Relaxed surfaces of SiBI7 (R3)

Miller indices refer to the conventional cell with roughly a = 11.2 Å, c = 10.9 Å. A slab's termination, or an adsorbate's site, needn't be the most stable one. Unless it was free, the lattice is the bulk crystal's, which may come from another functional.

A (01-12) slab (3 B, 21 I and 3 Si atoms), relaxed in r2SCAN with the first 9 atoms held:
27
Lattice="7.5024 0 0 0 11.2284 0 0 0 27.715" pbc="T T F"
I 6.249 7.211 12.035
I 5.284 3.373 12.597
I 3.648 10.605 13.289
Si 5.205 5.614 13.553
I 2.895 6.259 13.989
B 1.899 0 14.317
I 1.486 2.068 14.549
I 0.552 9.784 15.092
I 6.445 5.614 15.68
I 7.189 1.51 7.06
I 6.15 8.948 7.766
I 4.531 5.03 8.362
Si 6.121 11.217 8.645
I 3.826 0.695 9.052
B 2.793 5.638 9.421
I 2.398 7.697 9.73
I 1.455 4.174 10.175
I 7.368 0.043 10.762
I 5.3 1.616 16.892
I 4.418 8.993 17.459
I 2.809 4.957 18.268
Si 4.316 11.227 18.432
I 1.998 0.59 18.911
B 1.034 5.607 19.233
I 0.632 7.676 19.45
I 7.143 4.174 19.95
I 5.592 0.028 20.526

A (2-1-13) slab (4 B, 28 I and 4 Si atoms), relaxed in r2SCAN with the first 15 atoms held:
36
Lattice="7.5024 0 0 0.9 17.5394 0 0 0 27.7173" pbc="T T F"
I 7.149 2.626 11.255
B 3.699 12.604 11.434
I 2.352 11.001 11.776
I 3.286 14.526 12.234
Si 6.105 0.669 12.267
I 3.795 1.167 12.866
I 4.548 5.535 13.407
I 6.184 9.566 13.857
I 7.345 0.076 14.31
I 7.149 13.409 14.388
B 2.799 5.847 14.568
I 1.452 4.244 14.909
I 2.386 7.769 15.367
Si 6.105 11.452 15.401
I 3.795 11.949 15.999
I 5.4 1.489 7.103
I 7.046 5.443 7.647
I 0.586 9.279 8.028
B 3.661 1.798 8.284
I 2.296 0.204 8.591
Si 7.012 7.379 9.122
I 3.297 3.692 9.163
I 4.715 7.947 9.699
I 5.453 12.289 10.279
I 7.066 16.314 10.735
I 0.748 6.843 11.176
I 4.607 16.301 16.61
I 5.308 2.879 16.953
I 7.355 10.867 17.432
I 6.243 6.708 17.633
B 2.837 16.638 17.732
I 1.46 15.048 18.033
I 1.52 1.021 18.52
Si 5.219 4.702 18.571
I 2.89 5.152 19.161
I 6.448 4.047 20.585

A (11-23) slab (4 B, 28 I and 4 Si atoms), relaxed in r2SCAN with the first 13 atoms held:
36
Lattice="7.5024 0 0 -0.9 17.5394 0 0 0 27.6268" pbc="T T F"
I 3.484 17.183 11.884
Si 4.305 2.062 12.177
I 1.995 2.803 12.415
I 7.154 6.496 12.492
I 4.449 9.929 13.407
I 1.848 13.538 13.665
I -0.314 16.475 14.123
I 5.545 2.656 14.22
B 0.099 14.424 14.477
I 3.484 6.4 15.018
Si 3.405 8.819 15.31
I 1.095 9.56 15.549
I 6.254 13.253 15.625
I 5.413 13.819 7.077
I 3.68 0.124 7.349
I 1.452 3.006 7.809
B 1.899 0.957 8.142
I 4.344 10.398 8.838
Si 4.335 12.824 9.029
I 2.046 13.638 9.212
I -0.33 17.293 9.275
I 5.364 3.159 10.274
I 2.683 6.767 10.441
I 5.583 13.475 11.044
I 0.598 9.74 11.051
B 0.976 7.673 11.327
I 3.484 16.664 16.533
I 1.902 2.735 16.916
I 7.198 5.661 17.254
I 4.648 9.414 17.343
B 0.116 3.62 17.644
I 2.712 13.134 18.205
Si 2.519 15.554 18.482
I 6.233 2.441 18.739
I 0.178 16.174 18.748
I 3.762 16.241 20.479

A (10-11) slab (2 B, 14 I and 2 Si atoms), relaxed in r2SCAN with the first 7 atoms held:
18
Lattice="7.5024 0 0 -0.9 7.4482 0 0 0 27.5604" pbc="T T F"
I 2.895 6.644 11.343
Si 5.205 5.872 11.438
I 5.284 3.554 12.19
I 6.445 7.27 13.042
I 1.486 3.854 14.519
I 3.648 0.997 15.339
B 1.899 2.142 15.703
I 2.355 4.848 7.091
I 4.506 1.979 7.891
B 2.77 3.135 8.276
I 6.26 6.065 9.249
I 1.455 2.588 9.845
I 5.302 5.058 16.628
I 0.543 1.553 17.224
I 1.992 5.605 18.816
Si 4.316 4.871 18.851
I 4.452 2.551 19.603
I 5.574 6.294 20.403
